Relaxed structures: amorphous Zr66Si27Mg7 oxide

A learned potential made each cell by melting and quenching, and DFT then relaxed it at 0 K.

A cell of the glass, with its volume free (Mg2O64Si9Zr22), relaxed in r2SCAN+rVV10:
97
Lattice="10.6481 0 0 0 10.6481 0 0 0 10.6481" pbc="T T T"
O 6.108 0.018 0.293
Zr 5.233 8.801 0.345
O 6.99 2.514 0.389
O 9.279 9.279 0.353
Zr 8.489 7.243 0.539
Si 5.611 1.578 0.604
O 9.558 3.887 0.7
O 3.893 1.393 0.939
O 4.433 4.487 1.147
O 10.137 6.396 1.131
O 7.399 5.507 1.159
Zr 2.857 3.317 1.272
O 1.594 4.841 1.305
Si 10.644 4.89 1.393
O 6.717 7.958 1.424
O 9.747 0.89 1.669
O 3.962 7.67 1.717
Zr 5.461 5.988 1.793
Si 9.584 9.942 1.809
Mg 7.748 1.263 2.096
O 1.475 2.132 2.126
O 5.85 1.591 2.278
O 5.199 9.615 2.442
O 0.155 9.134 2.511
O 2.85 10.115 2.477
O 8.209 9.93 2.745
Si 3.665 8.771 2.942
O 10.398 4.402 3
Zr 8.062 4.533 2.961
Zr 4.12 0.886 3.143
Zr 10.558 2.176 3.233
O 8.484 2.628 3.232
O 3.694 2.93 3.301
O 6.105 4.518 3.269
O 8.179 7.046 3.261
Zr 6.764 8.63 3.533
O 0.25 6.7 3.673
O 2.377 7.976 3.722
Si 0.803 8.243 3.682
O 5.469 6.991 3.769
O 4.377 8.985 4.535
Zr 1.207 5.105 4.637
O 5.718 0.554 4.724
O 0.179 0.79 4.716
Zr 4.689 3.986 4.733
O 1.078 3.142 4.813
O 3.183 5.487 4.861
O 3.08 0.604 5.036
O 8.423 4.99 4.971
Zr 9.211 6.965 4.972
O 0.052 8.667 5.086
O 8.041 8.7 5.351
Zr 4.409 7.135 5.61
O 8.204 1.007 5.731
O 6.399 2.991 5.729
Si 6.666 1.377 5.767
Zr 9.618 10.255 5.893
O 5.58 5.481 5.987
Zr 1.683 1.65 6.134
O 3.795 2.908 6.201
O 0.319 5.872 6.205
Zr 4.322 10.248 6.266
O 5.684 8.482 6.587
O 3.007 8.718 6.791
Zr 7.459 4.759 6.869
O 8.605 6.616 6.888
O 5.94 0.802 7.174
O 0.304 0.431 7.271
O 1.419 3.096 7.471
O 3.222 0.808 7.735
Zr 7.411 8.106 7.684
O 8.968 9.507 7.779
Zr 4.869 2.798 7.931
O 3.89 6.838 8.035
O 6.831 3.318 8.24
O 9.041 4.468 8.201
O 6.496 6.17 8.237
Zr 10.418 6.156 8.23
Si 2.819 8.092 8.309
O 1.31 7.585 8.53
O 4.468 4.494 8.85
Si 5.015 6 8.925
Mg 6.604 0.252 9.036
Si 1.048 3.256 9.012
Zr 10.046 0.111 9.133
O 8.306 1.094 9.245
O 0.772 4.818 9.321
O 8.91 7.123 9.281
O 6.488 8.892 9.254
O 10.426 2.276 9.356
O 3.518 9.124 9.452
O 5.034 1.622 9.562
Zr 8.467 3.084 9.696
Zr 2.93 0.595 9.764
O 2.316 2.664 9.903
O 1.162 10.6 10.041
O 5.139 6.711 10.366

A cell of the glass, with its volume free (Mg3O65Si9Zr22), relaxed in r2SCAN+rVV10:
99
Lattice="10.5426 0 0 0 10.5426 0 0 0 10.5426" pbc="T T T"
O 7.599 2.896 0.325
Si 7.814 8.68 0.459
Zr 4.669 9.013 0.544
O 9.773 1.62 0.614
O 2.489 4.822 0.563
O 4.074 6.937 0.697
O 9.002 7.643 0.742
O 2.611 0.799 0.925
O 0.084 4.233 0.965
O 0.907 6.987 1.027
Si 9.801 0.077 1.084
O 7.954 5.189 1.216
O 8.217 10.128 1.231
O 6.444 8.442 1.276
O 5.24 0.277 1.396
O 5.043 4.324 1.508
O 2.952 8.911 1.587
Si 1.525 4.168 1.746
Zr 4.292 2.15 1.844
Zr 9.696 6.059 1.844
Zr 2.625 6.993 2.107
O 2.123 2.868 2.438
Zr 7.79 3.339 2.377
O 0.095 10.423 2.449
Zr 2.176 10.33 2.798
O 6.136 2.114 2.867
O 1.277 5.34 2.91
Zr 6.628 10.494 3.023
Si 4.987 4.785 3.09
O 8.522 1.594 3.212
O 9.247 4.478 3.256
O 4.238 6.205 3.413
O 3.601 1.047 3.481
O 9.729 7.203 3.483
O 5.289 9.088 3.601
O 6.526 4.752 3.722
O 4.218 3.529 3.764
O 2.452 8.33 3.87
O 8.118 9.363 3.89
O 1.361 0.505 4.518
Zr 9.822 0.69 4.505
Si 9.016 8.186 4.575
Zr 0.117 4.719 4.723
Zr 2.393 2.35 4.849
O 0.138 2.712 4.799
Zr 4.427 7.895 4.843
Mg 5.496 2.42 4.872
O 6.244 0.596 5.061
O 2.153 4.389 5.318
O 10.12 9.173 5.277
Mg 1.312 8.342 5.527
O 8.413 7.139 5.668
Zr 7.092 5.283 5.751
O 0.594 6.448 5.884
O 9.012 4.601 6.02
O 5.745 6.8 6.016
O 3.945 2.252 6.12
O 9.033 0.983 6.328
O 2.944 7.373 6.295
O 6.094 3.686 6.402
O 4.673 9.36 6.389
Si 5.963 10.4 6.488
O 1.498 1.905 6.744
O 1.925 9.687 6.878
Mg 10.104 2.608 7.03
Zr 2.407 5.503 6.984
O 7.135 9.348 6.958
O 0.524 4.392 7.448
Zr 9.713 6.234 7.356
Si 1.568 0.557 7.593
O 5.744 0.978 7.636
O 7.622 5.929 7.8
Zr 4.858 2.73 7.88
Zr 8.908 10.084 7.909
O 9.906 8.187 8.008
Zr 3.3 8.604 8.016
Zr 6.284 7.554 8.162
O 0.129 0.475 8.273
O 4.295 6.687 8.337
O 3.291 4.258 8.377
O 1.412 6.367 8.612
O 2.839 0.655 8.685
O 9.303 3.251 8.994
O 5.881 4.052 9.131
O 5.001 9.036 9.108
O 8.13 0.863 9.172
O 7.66 8.742 9.384
Zr 0.804 4.42 9.482
O 9.66 5.799 9.486
O 2.235 8.677 9.625
O 1.431 2.551 9.757
Zr 7.673 4.891 9.779
Zr 0.392 7.911 9.834
O 6.301 6.411 9.912
Si 2.66 1.576 10.045
Si 8.73 2.083 9.994
Zr 4.419 5.295 9.984
O 4.082 2.387 10.201
O 10.369 9.716 10.444

A cell of the glass, with its volume free (Mg2O66Si9Zr23), relaxed in r2SCAN+rVV10:
100
Lattice="10.8035 0 0 0 10.8035 0 0 0 10.8035" pbc="T T T"
Zr 4.942 3.336 0.084
O 5.12 8.178 0.189
O 4.405 1.166 0.565
O 8.521 4.117 0.742
Si 1.597 9.213 0.724
Si 8.825 5.757 0.849
Zr 1.307 5.895 0.807
O 3.165 9.75 0.771
O 8.527 10.509 0.882
O 4.897 5.104 1.015
O 0.906 1.907 1.167
O 6.546 2.538 1.3
O 10.249 5.945 1.577
O 5.894 10.221 1.557
O 9.232 2.14 1.838
O 7.582 6.261 1.754
O 2.973 7.052 1.807
Si 7.916 3.119 1.953
O 3.969 2.94 2.159
Zr 4.432 8.679 2.21
O 1.177 9.31 2.254
Zr 5.243 1.237 2.504
O 1.948 4.726 2.454
Zr 7.813 9.872 2.628
O 9.197 8.487 2.813
O 6.396 8.2 2.939
Zr 0.138 1.802 3.123
Si 2.822 3.498 3.142
Si 6.999 6.691 3.183
O 7.198 0.946 3.319
O 7.64 3.842 3.379
O 4.28 10.452 3.496
O 2.025 2.223 3.712
O 10.116 0.131 3.769
Zr 10.784 9.001 3.815
O 10.435 3.548 3.879
O 5.739 5.888 3.857
Zr 2.655 6.389 3.856
O 3.779 8.043 4.012
O 5.383 2.238 4.281
O 3.465 4.44 4.372
O 8.073 6.602 4.426
O 0.852 7.048 4.353
O 7.663 9.865 4.849
Zr 5.499 4.106 4.887
Zr 9.062 4.416 4.927
O 1.769 9.612 5.137
Zr 4.005 9.699 5.336
Zr 7.081 1.143 5.36
O 8.704 2.496 5.817
O 9.983 8.86 5.816
O 7.22 4.683 5.926
O 2.75 6.735 6.056
O 5.436 0.178 6.184
O 9.886 5.7 6.245
Zr 6.908 6.773 6.174
Si 8.542 9.531 6.193
O 5.064 8.018 6.274
O 5.94 2.71 6.578
O 5.077 5.516 6.636
Zr 0.642 7.14 6.588
Si 1.486 10.295 6.618
O 2.999 0.14 6.702
O 0.365 0.615 6.825
O 8.426 0.207 6.895
Si 4.105 6.825 6.949
O 7.724 8.436 7.061
O 3.164 3.013 7.391
Zr 9.749 1.837 7.534
O 0.043 3.509 7.511
Zr 4.443 1.534 7.588
O 1.31 8.994 7.593
O 1.168 5.667 7.884
O 7.556 6.062 7.947
Zr 6.63 4.068 8.032
O 10.166 7.303 8.214
Zr 9.834 5.267 8.387
O 8.519 3.567 8.539
O 3.977 7.137 8.495
Zr 1.836 3.855 8.633
Mg 8.327 7.733 8.84
O 3.739 0.25 9.139
O 5.659 2.427 9.067
Mg 0.228 8.808 9.236
O 0.858 1.995 9.368
O 5.459 4.908 9.444
O 9.19 9.374 9.408
O 9.121 1.232 9.597
O 6.867 10.514 9.599
O 3.06 2.967 10.146
O 2.553 5.421 10.143
Si 8.43 10.602 10.085
O 0.134 4.445 10.178
O 8.81 6.306 10.156
Zr 4.361 6.364 10.389
Zr 5.114 10.206 10.403
O 0.983 10.289 10.463
Zr 2.366 1.102 10.556
Zr 10.206 2.607 10.762
O 1.168 7.818 10.799

A cell of the glass, with its volume free (Mg3O65Si9Zr22), relaxed in r2SCAN+rVV10:
99
Lattice="10.7407 0 0 0 10.7407 0 0 0 10.7407" pbc="T T T"
Zr 9.143 1.114 0.053
Zr 10.574 4.963 0.262
Zr 1.575 2.227 0.358
O 9.495 3.253 0.435
O 9.796 6.972 0.457
O 4.008 5.489 0.772
O 2.447 0.454 0.904
Zr 2.826 7.16 0.896
O 9.188 9.781 0.867
O 6.357 7.36 1.228
O 1.089 8.566 1.293
O 5.783 2.549 1.379
Zr 4.436 0.922 1.481
O 3.301 2.774 1.515
O 1.401 5.924 1.583
O 0.134 1.171 1.802
O 0.841 3.6 1.765
Zr 7.386 9.211 1.819
O 6.088 10.642 1.812
O 8.328 1.564 2.016
Zr 7.644 5.775 2.02
O 9.653 5.237 2.295
Si 6.959 2.381 2.427
Zr 1.338 10.358 2.384
Zr 9.785 3.05 2.617
Zr 2.664 4.278 2.591
Zr 10.653 7.198 2.575
O 7.658 3.82 2.745
O 3.406 7.495 2.837
O 8.506 7.53 2.848
O 3.537 10.111 2.815
O 5.787 8.607 3.496
Si 4.196 8.767 3.51
O 0.114 8.996 3.572
O 4.221 4.781 3.747
O 8.039 10.073 3.663
O 6.473 1.685 3.822
O 6.588 6.044 3.877
O 2.059 3.051 4.075
O 1.096 6.428 4.121
O 0.986 0.557 4.294
Mg 7.318 7.813 4.537
Si 7.145 0.412 4.565
O 9.982 3.226 4.594
Si 5.41 5.286 4.706
Zr 9.905 10.151 4.941
Si 1.979 1.719 4.995
O 3.51 8.72 5.033
O 3.429 1.049 5.177
Zr 2.582 6.827 5.33
O 6.043 10.392 5.422
O 8.453 0.842 5.465
O 6.138 4.158 5.599
O 4.58 6.27 5.746
O 8.815 8.529 5.773
Zr 4.255 10.386 6.337
O 1.288 2.074 6.428
Zr 10.504 3.637 6.429
O 1.328 4.921 6.669
O 10.37 10.465 6.79
Si 7.059 3.86 6.887
O 8.569 4.577 6.919
O 7.186 7.106 7.037
O 7.144 2.308 7.124
O 2.094 7.357 7.175
Si 8.153 8.402 7.274
O 2.435 10.229 7.358
Zr 8.47 0.888 7.637
Mg 5.274 6.826 7.555
O 4.61 8.751 7.739
O 7.431 9.782 7.691
O 4.888 0.882 7.84
O 9.96 2.223 7.755
Zr 0.842 0.65 8.173
O 6.468 4.712 8.171
Zr 1.906 5.479 8.521
O 9.084 7.818 8.532
O 3.883 5.666 8.629
Zr 2.783 8.651 8.607
Zr 8.184 5.839 8.752
O 10.107 5.288 9.006
Si 4.152 1.602 9.087
O 2.541 1.679 9.111
Mg 6.199 10.56 9.149
O 9.624 10.469 9.156
O 4.688 3.067 9.442
O 6.095 6.826 9.402
O 1.237 9.686 9.483
O 7.606 1.214 9.553
O 1.704 7.13 9.783
O 0.194 1.534 9.924
O 1.546 4.175 10.035
Zr 5.273 4.805 10.033
Zr 10.286 8.765 10.153
O 4.682 0.568 10.256
O 6.744 9.213 10.413
Si 5.8 7.93 10.528
O 4.182 8.287 10.487
O 7.39 5.144 10.728

A cell of the glass, with its volume free (Mg2O64Si9Zr22), relaxed in r2SCAN+rVV10:
97
Lattice="10.7995 0 0 0 10.7995 0 0 0 10.7995" pbc="T T T"
O 0.49 1.142 0.21
Zr 2.987 4.772 0.162
Si 2.465 8.861 0.227
O 3.204 7.417 0.333
Si 9.794 1.773 0.429
Mg 6.576 4.132 0.419
Zr 9.55 5.522 0.749
O 1.028 5.08 0.865
O 4.387 1.134 1.06
O 9.957 3.262 1.142
O 2.486 2.942 1.291
O 8.576 1.184 1.387
Si 6.909 8.01 1.375
Zr 6.39 0.591 1.522
O 2.152 9.83 1.538
O 5.52 7.194 1.67
O 8.177 7.172 1.928
O 6.385 2.661 1.951
O 7.87 4.713 1.951
O 6.867 9.491 1.993
O 4.162 4.827 2.088
Zr 0.945 3.651 2.498
Zr 4.247 2.572 2.589
Zr 8.404 2.928 2.827
Si 4.806 6.197 2.751
O 10.064 5.409 2.861
O 0.783 8.156 2.942
Si 1.496 9.598 3.03
O 5.461 0.726 3.394
O 3.652 7.075 3.461
O 2.471 2.434 3.607
O 10.295 2.67 3.559
O 0.535 10.77 3.568
Zr 8.09 6.012 3.73
O 5.99 5.867 3.799
O 1.706 4.92 3.867
Zr 0.429 6.582 4.103
O 2.75 9.459 4.089
O 8.348 1.113 4.327
O 4.753 3.295 4.4
O 7.821 4.024 4.475
O 9.363 7.371 4.711
Si 3.178 8.027 4.683
Zr 6.61 0.369 4.955
Zr 10.441 1.078 4.96
Zr 2.802 3.681 5.191
O 6.718 9.295 5.428
O 1.94 7.265 5.461
Zr 6.073 4.356 5.636
O 0.946 2.529 5.671
O 10.475 5.465 5.674
O 4.197 5.247 5.855
O 7.313 6.234 5.876
O 4.213 8.074 5.919
O 5.981 1.856 6.192
O 4.059 0.057 6.402
Zr 6.144 7.808 6.625
O 10.652 0.1 6.688
O 1.893 4.732 6.823
Zr 9.304 6.766 6.789
Si 4.595 1.477 6.932
O 3.569 2.683 6.889
Zr 10.78 3.867 6.874
O 9.387 2.4 7.167
Zr 3.102 6.384 7.192
O 6.654 4.012 7.47
O 7.915 8.041 7.715
O 9.316 5.04 7.863
O 5.12 6.496 7.934
O 10.706 7.654 7.968
O 7.366 0.475 8.185
Zr 3.564 9.891 8.171
Mg 2.584 3.572 8.297
O 5.548 9.045 8.339
Zr 10.777 1.022 8.438
O 3.046 8.042 8.415
O 0.768 2.909 8.535
O 4.815 1.076 8.551
Zr 8.169 3.473 8.574
O 2.015 0.494 8.755
O 2.86 5.455 9.076
Zr 7.578 9.439 9.094
Si 6.307 1.137 9.235
O 9.617 9.651 9.362
Si 10.54 8.256 9.476
O 9.245 1.85 9.705
O 6.603 2.58 9.838
Zr 4.861 7.144 9.815
O 3.331 2.955 9.909
O 1.089 8.757 10.204
O 8.275 4.652 10.25
O 3.502 9.923 10.286
O 9.833 7.145 10.418
O 6.4 10.774 10.38
O 5.103 5.344 10.541
O 6.79 8.038 10.519
Zr 2.644 1.249 10.69

A cell of the glass, with its volume free (Mg2O64Si9Zr22), relaxed in r2SCAN+rVV10:
97
Lattice="10.6447 0 0 0 10.6447 0 0 0 10.6447" pbc="T T T"
O 9.462 8.743 0.067
O 10.401 3.53 0.278
Si 8.353 7.537 0.317
O 9.394 0.697 0.391
O 3.637 10.184 0.375
Si 5.193 2.316 0.465
O 2.232 4.743 0.499
Zr 8.328 4.361 0.786
O 4.148 6.701 0.844
Zr 5.747 9.836 0.816
O 6.287 5.484 0.883
O 9.037 6.243 0.996
O 6.557 2.974 1.099
O 7.15 8.195 1.227
O 1.18 0.023 1.466
Zr 10.612 1.843 1.472
O 1.326 6.742 1.632
O 4.321 1.759 1.718
Zr 0.672 8.655 1.701
Si 4.988 5.673 1.859
Zr 3.076 0.019 2.222
O 7.123 0.06 2.175
O 8.934 2.919 2.179
O 4.033 4.464 2.321
O 1.387 2.899 2.648
O 4.741 9.435 2.589
Zr 1.884 5.021 2.681
Zr 7.236 1.928 2.755
O 9.717 8.277 2.907
O 2.285 8.89 2.984
Mg 7.651 8.927 3.1
O 5.348 6.54 3.176
Mg 4.009 2.849 3.431
O 10.333 0.98 3.517
O 7.615 4.843 3.773
O 0.067 5.918 3.903
O 2.853 6.271 3.941
O 5.779 2.362 4.011
Zr 3.986 8.014 3.997
O 3.145 1.072 4.061
Si 10.117 7.437 4.28
O 8.18 1.926 4.645
O 6.345 8.254 4.568
O 8.441 9.936 4.629
Si 9.241 0.682 4.733
O 2.608 3.681 4.674
Zr 1.164 2.087 4.762
Zr 6.449 6.092 4.95
O 8.674 7.011 4.938
Zr 9.207 4.807 4.989
O 10.512 3.416 5.165
O 0.384 8.381 5.217
O 5.262 4.517 5.531
O 3.595 9.514 5.49
Si 3.467 0.499 5.611
Zr 6.484 2.421 5.919
Zr 3.334 5.142 5.89
O 4.283 7.054 5.906
O 10.237 0.741 5.99
O 4.763 1.2 6.198
Zr 7.463 8.876 6.24
O 2.045 0.896 6.277
O 7.7 4.168 6.385
O 1.647 5.95 6.615
O 7.228 0.644 6.73
O 6.969 6.849 6.824
Zr 0.217 9.597 6.861
O 9.734 5.622 7.055
O 9.167 8.754 7.249
O 5.76 9.196 7.272
Zr 3.844 8.503 7.424
Si 0.588 5.285 7.599
O 3.519 4.12 7.776
O 1.905 8.998 7.833
O 0.718 3.683 7.851
O 5.843 2.584 7.995
Zr 7.896 5.418 8.006
Zr 5.97 0.332 8.295
O 3.848 10.45 8.399
Si 4.885 3.778 8.552
O 5.801 5.141 8.657
O 3.74 7.01 8.893
O 10.593 10.359 8.924
O 0.865 5.826 9.13
O 7.75 10.277 9.271
O 8.23 4.188 9.52
O 7.674 6.997 9.557
Zr 2.147 10.372 9.573
Zr 1.361 3.548 9.741
O 5.544 8.78 9.799
Zr 5.573 6.817 9.92
Si 9.245 10.237 9.865
O 4.442 3.309 10.076
O 1.685 1.653 10.164
O 5.726 0.986 10.328
Zr 2.254 6.649 10.361
O 1.581 8.56 10.482
